Relaxed structures from a DFT study of these cases:
- Pt (Fm-3m)
- pseudomorphic Pt on Hf(0001)

They can include metastable forms and reference structures, such as a clean host or a free molecule. Learned potentials proposed many of the starting structures, and made any amorphous part.

Whole layers (Hf8Pt, net moment 0.9 μB), relaxed in r2SCAN+rVV10 with the first 2 atoms held:
9
Lattice="3.1861 0 0 1.5931 2.7592 0 0 0 39.6" pbc="T T F"
Hf 0 0 2
Hf 3.186 1.839 4.513
Hf 0 0 7.078
Hf 3.186 1.84 9.569
Hf 0.001 0 12.104
Hf 3.187 1.84 14.59
Hf 0.001 0.001 17.156
Hf 3.187 1.84 19.641
Pt 0.001 0.001 21.593

Whole layers (Hf8Pt, net moment 0.9 μB), relaxed in r2SCAN+rVV10 with the first 2 atoms held:
9
Lattice="3.1861 0 0 1.5931 2.7592 0 0 0 39.6" pbc="T T F"
Hf 0 0 2
Hf 3.186 1.839 4.513
Hf 0 0 7.076
Hf 3.186 1.839 9.569
Hf 0 0 12.1
Hf 3.186 1.839 14.587
Hf 0 0 17.151
Hf 3.186 1.839 19.625
Pt 1.593 0.92 21.54

Whole layers (Hf8Pt), relaxed in PBEsol with the first 2 atoms held:
9
Lattice="3.1596 0 0 1.5798 2.7363 0 0 0 39.2705" pbc="T T F"
Hf 0 0 1.983
Hf 3.16 1.824 4.475
Hf 0 0 7.012
Hf 3.16 1.824 9.501
Hf 0 0 12.006
Hf 3.16 1.824 14.486
Hf 0 0 17.027
Hf 3.16 1.824 19.491
Pt 1.58 0.912 21.422

Whole layers (Hf8Pt), relaxed in rev-vdW-DF2 with the first 2 atoms held:
9
Lattice="3.1784 0 0 1.5892 2.7526 0 0 0 39.5042" pbc="T T F"
Hf 0 0 1.995
Hf 3.178 1.835 4.502
Hf 0 0 7.055
Hf 3.178 1.835 9.559
Hf 0 0 12.08
Hf 3.178 1.835 14.576
Hf 0 0 17.136
Hf 3.178 1.835 19.61
Pt 1.589 0.917 21.558

Whole layers (Hf8Pt, net moment 0.5 μB), relaxed in RPBE with the first 2 atoms held:
9
Lattice="3.2338 0 0 1.6169 2.8005 0 0 0 40.1928" pbc="T T F"
Hf 0 0 2.03
Hf 3.234 1.867 4.58
Hf 0 0 7.182
Hf 3.234 1.867 9.719
Hf 0 0 12.294
Hf 3.234 1.867 14.823
Hf 0 0 17.433
Hf 3.234 1.867 19.951
Pt 1.617 0.933 21.892

Whole layers (Hf8Pt2), relaxed in PBEsol with the first 2 atoms held:
10
Lattice="3.1596 0 0 1.5798 2.7363 0 0 0 39.2705" pbc="T T F"
Hf 0 0 1.983
Hf 3.16 1.824 4.475
Hf 4.738 2.736 7.015
Hf 3.158 1.823 9.502
Hf 4.736 2.734 12.007
Hf 3.155 1.822 14.497
Hf 4.734 2.733 16.997
Hf 3.152 1.82 19.55
Pt 1.572 0.908 21.452
Pt 3.152 1.82 23.503

Whole layers (Hf8Pt2), relaxed in rev-vdW-DF2 with the first 2 atoms held:
10
Lattice="3.1784 0 0 1.5892 2.7526 0 0 0 39.5042" pbc="T T F"
Hf 0 0 1.995
Hf 3.178 1.835 4.502
Hf 0.001 0.001 7.057
Hf 3.179 1.835 9.559
Hf 0 0 12.079
Hf 3.177 1.834 14.583
Hf 4.766 2.751 17.102
Hf 3.174 1.832 19.666
Pt 1.585 0.914 21.58
Pt 3.175 1.832 23.67

Whole layers (Hf8Pt2, net moment 0.5 μB), relaxed in RPBE with the first 2 atoms held:
10
Lattice="3.2338 0 0 1.6169 2.8005 0 0 0 40.1928" pbc="T T F"
Hf 0 0 2.03
Hf 3.234 1.867 4.58
Hf 0 0 7.183
Hf 3.234 1.867 9.723
Hf 0 0 12.287
Hf 3.233 1.867 14.842
Hf 4.85 2.8 17.389
Hf 3.232 1.866 20.03
Pt 1.616 0.933 21.919
Pt 3.233 1.866 24.02

Whole layers (Hf8Pt2, net moment 0.9 μB), relaxed in r2SCAN+rVV10 with the first 2 atoms held:
10
Lattice="3.1861 0 0 1.5931 2.7592 0 0 0 39.6" pbc="T T F"
Hf 0 0 2
Hf 3.186 1.839 4.513
Hf 0 0 7.078
Hf 3.186 1.84 9.572
Hf 0.001 0 12.098
Hf 3.187 1.84 14.602
Hf 0.001 0.001 17.111
Hf 3.188 1.841 19.691
Pt 0.002 0.001 21.571
Pt 1.595 0.921 23.678

Whole layers (Hf8Pt2, net moment 0.9 μB), relaxed in r2SCAN+rVV10 with the first 2 atoms held:
10
Lattice="3.1861 0 0 1.5931 2.7592 0 0 0 39.6" pbc="T T F"
Hf 0 0 2
Hf 3.186 1.839 4.513
Hf 0 0 7.078
Hf 3.187 1.84 9.573
Hf 0.001 0.001 12.099
Hf 3.188 1.84 14.602
Hf 0.002 0.001 17.113
Hf 3.188 1.841 19.682
Pt 0.002 0.001 21.576
Pt 3.188 1.841 23.624

Whole layers (Hf8Pt2, net moment 0.9 μB), relaxed in r2SCAN+rVV10 with the first 2 atoms held:
10
Lattice="3.1861 0 0 1.5931 2.7592 0 0 0 39.6" pbc="T T F"
Hf 0 0 2
Hf 3.186 1.839 4.513
Hf 0 0 7.077
Hf 3.185 1.839 9.573
Hf 4.778 2.759 12.094
Hf 3.184 1.839 14.606
Hf 4.777 2.758 17.109
Hf 3.186 1.84 19.708
Pt 1.593 0.92 21.566
Pt 3.186 1.839 23.616

Whole layers (Hf8Pt2, net moment 0.9 μB), relaxed in r2SCAN+rVV10 with the first 2 atoms held:
10
Lattice="3.1861 0 0 1.5931 2.7592 0 0 0 39.6" pbc="T T F"
Hf 0 0 2
Hf 3.186 1.839 4.513
Hf 0 0 7.077
Hf 3.186 1.839 9.572
Hf 0 0 12.094
Hf 3.186 1.839 14.603
Hf 0 0 17.11
Hf 3.186 1.839 19.708
Pt 1.593 0.92 21.555
Pt 0 0 23.643

Whole layers (Hf8Pt3), relaxed in PBEsol with the first 2 atoms held:
11
Lattice="3.1596 0 0 1.5798 2.7363 0 0 0 39.2705" pbc="T T F"
Hf 0 0 1.983
Hf 3.16 1.824 4.475
Hf 0 0 7.014
Hf 3.16 1.824 9.502
Hf 1.581 2.736 12.007
Hf 3.161 1.823 14.492
Hf 1.581 2.735 17.025
Hf 3.161 1.824 19.482
Pt 1.581 0.912 21.482
Pt 3.161 1.824 23.498
Pt 1.581 2.736 25.385

Whole layers (Hf8Pt3), relaxed in rev-vdW-DF2 with the first 2 atoms held:
11
Lattice="3.1784 0 0 1.5892 2.7526 0 0 0 39.5042" pbc="T T F"
Hf 0 0 1.995
Hf 3.178 1.835 4.502
Hf 0 0 7.056
Hf 3.179 1.835 9.56
Hf 1.589 2.752 12.081
Hf 3.179 1.835 14.58
Hf 1.589 2.752 17.131
Hf 3.179 1.835 19.603
Pt 1.589 0.918 21.611
Pt 3.179 1.835 23.66
Pt 0 0 25.572

Whole layers (Hf8Pt3, net moment 0.5 μB), relaxed in RPBE with the first 2 atoms held:
11
Lattice="3.2338 0 0 1.6169 2.8005 0 0 0 40.1928" pbc="T T F"
Hf 0 0 2.03
Hf 3.234 1.867 4.58
Hf 0 0 7.183
Hf 3.234 1.867 9.721
Hf 0 0 12.294
Hf 3.233 1.867 14.83
Hf 3.233 0 17.428
Hf 3.232 1.868 19.952
Pt 1.615 0.935 21.952
Pt 3.232 1.868 24.013
Pt 3.232 0.001 25.918

Whole layers (Hf8Pt3, net moment 0.9 μB), relaxed in r2SCAN+rVV10 with the first 2 atoms held:
11
Lattice="3.1861 0 0 1.5931 2.7592 0 0 0 39.6" pbc="T T F"
Hf 0 0 2
Hf 3.186 1.839 4.513
Hf 0.001 0 7.077
Hf 3.187 1.84 9.572
Hf 0.002 0.001 12.101
Hf 3.189 1.841 14.596
Hf 0.004 0.002 17.145
Hf 3.19 1.842 19.633
Pt 0.004 0.003 21.642
Pt 1.597 0.922 23.728
Pt 3.19 1.842 25.551

Whole layers (Hf8Pt3, net moment 0.9 μB), relaxed in r2SCAN+rVV10 with the first 2 atoms held:
11
Lattice="3.1861 0 0 1.5931 2.7592 0 0 0 39.6" pbc="T T F"
Hf 0 0 2
Hf 3.186 1.839 4.513
Hf 4.779 2.759 7.076
Hf 3.185 1.839 9.57
Hf 4.778 2.759 12.101
Hf 3.184 1.839 14.592
Hf 4.777 2.758 17.147
Hf 3.183 1.838 19.622
Pt 4.772 2.755 21.658
Pt 1.589 0.917 23.733
Pt 4.775 2.757 25.555

Whole layers (Hf8Pt3, net moment 0.9 μB), relaxed in r2SCAN+rVV10 with the first 2 atoms held:
11
Lattice="3.1861 0 0 1.5931 2.7592 0 0 0 39.6" pbc="T T F"
Hf 0 0 2
Hf 3.186 1.839 4.513
Hf 0 0 7.077
Hf 3.186 1.839 9.571
Hf 0 0 12.103
Hf 3.186 1.839 14.593
Hf 0 0 17.154
Hf 3.186 1.839 19.639
Pt 0 0 21.647
Pt 3.186 1.839 23.634
Pt 0 0 25.474

Whole layers (Hf8Pt3, net moment 0.9 μB), relaxed in r2SCAN+rVV10 with the first 2 atoms held:
11
Lattice="3.1861 0 0 1.5931 2.7592 0 0 0 39.6" pbc="T T F"
Hf 0 0 2
Hf 3.186 1.839 4.513
Hf 1.592 2.758 7.078
Hf 3.184 1.837 9.572
Hf 4.776 2.755 12.104
Hf 3.182 1.834 14.596
Hf 4.775 2.753 17.157
Hf 3.181 1.832 19.635
Pt 4.774 2.752 21.666
Pt 3.181 1.832 23.656
Pt 1.588 0.912 25.505

Whole layers (Hf8Pt3, net moment 0.9 μB), relaxed in r2SCAN+rVV10 with the first 2 atoms held:
11
Lattice="3.1861 0 0 1.5931 2.7592 0 0 0 39.6" pbc="T T F"
Hf 0 0 2
Hf 3.186 1.839 4.513
Hf 0 0 7.077
Hf 3.186 1.839 9.571
Hf 0 0 12.1
Hf 3.186 1.839 14.592
Hf 0 0 17.145
Hf 3.186 1.839 19.621
Pt 1.593 0.92 21.6
Pt 3.186 1.839 23.599
Pt 0 0 25.454

Whole layers (Hf8Pt3, net moment 0.9 μB), relaxed in r2SCAN+rVV10 with the first 2 atoms held:
11
Lattice="3.1861 0 0 1.5931 2.7592 0 0 0 39.6" pbc="T T F"
Hf 0 0 2
Hf 3.186 1.839 4.513
Hf 3.186 0 7.076
Hf 3.186 1.839 9.57
Hf 1.594 2.758 12.1
Hf 3.188 1.837 14.591
Hf 1.595 2.756 17.142
Hf 3.188 1.835 19.625
Pt 1.595 0.916 21.591
Pt 3.188 1.837 23.577
Pt 1.595 0.917 25.423

Whole layers (Hf8Pt3, net moment 0.9 μB), relaxed in r2SCAN+rVV10 with the first 2 atoms held:
11
Lattice="3.1861 0 0 1.5931 2.7592 0 0 0 39.6" pbc="T T F"
Hf 0 0 2
Hf 3.186 1.839 4.513
Hf 0 0 7.076
Hf 3.186 1.84 9.57
Hf 3.186 0 12.097
Hf 3.186 1.84 14.59
Hf 3.185 0 17.138
Hf 3.185 1.84 19.625
Pt 1.592 0.92 21.589
Pt 3.185 0.001 23.662
Pt 1.592 0.92 25.493

Whole layers (Hf8Pt3, net moment 0.9 μB), relaxed in r2SCAN+rVV10 with the first 2 atoms held:
11
Lattice="3.1861 0 0 1.5931 2.7592 0 0 0 39.6" pbc="T T F"
Hf 0 0 2
Hf 3.186 1.839 4.513
Hf 0 0 7.077
Hf 3.186 1.839 9.572
Hf 0 0 12.101
Hf 3.186 1.839 14.595
Hf 0 0 17.145
Hf 3.186 1.839 19.633
Pt 1.593 0.92 21.595
Pt 0 0 23.675
Pt 3.186 1.84 25.508

Whole layers (Hf8Pt, net moment 1.4 μB), relaxed in r2SCAN+rVV10 with the first 2 atoms held:
9
Lattice="3.1861 0 0 1.5931 2.7592 0 0 0 39.6" pbc="T T F"
Hf 0 0 2
Hf 3.186 1.839 4.513
Hf 0 0 7.072
Hf 3.186 1.839 9.577
Hf 0 0 12.074
Hf 3.186 1.84 14.635
Hf 0 0 17.097
Pt 3.186 1.839 19.302
Hf 0 0 21.221

Whole layers (Hf8Pt, net moment 1.2 μB), relaxed in r2SCAN+rVV10 with the first 2 atoms held:
9
Lattice="3.1861 0 0 1.5931 2.7592 0 0 0 39.6" pbc="T T F"
Hf 0 0 2
Hf 3.186 1.839 4.513
Hf 0 0 7.072
Hf 3.186 1.839 9.579
Hf 0 0 12.075
Hf 3.186 1.839 14.64
Hf 0 0 17.091
Pt 3.186 1.839 19.331
Hf 1.593 0.92 21.286

Whole layers (Hf8Pt, net moment 0.5 μB), relaxed in PBEsol with the first 2 atoms held:
9
Lattice="3.1596 0 0 1.5798 2.7363 0 0 0 39.2705" pbc="T T F"
Hf 0 0 1.983
Hf 3.16 1.824 4.475
Hf 0 0 7.013
Hf 3.16 1.824 9.507
Hf 0 0 11.992
Hf 3.16 1.824 14.532
Hf 0 0 16.988
Pt 3.16 1.824 19.192
Hf 0 0 21.129

Whole layers (Hf8Pt, net moment 0.4 μB), relaxed in rev-vdW-DF2 with the first 2 atoms held:
9
Lattice="3.1784 0 0 1.5892 2.7526 0 0 0 39.5042" pbc="T T F"
Hf 0 0 1.995
Hf 3.178 1.835 4.502
Hf 0 0 7.055
Hf 3.178 1.835 9.564
Hf 0 0 12.064
Hf 3.178 1.835 14.622
Hf 0 0 17.087
Pt 3.178 1.835 19.312
Hf 0 0 21.261

Whole layers (Hf8Pt, net moment 1 μB), relaxed in RPBE with the first 2 atoms held:
9
Lattice="3.2338 0 0 1.6169 2.8005 0 0 0 40.1928" pbc="T T F"
Hf 0 0 2.03
Hf 3.234 1.867 4.58
Hf 0 0 7.178
Hf 3.234 1.867 9.728
Hf 0 0 12.268
Hf 3.234 1.867 14.873
Hf 0 0.001 17.374
Pt 3.234 1.867 19.627
Hf 3.234 0 21.559
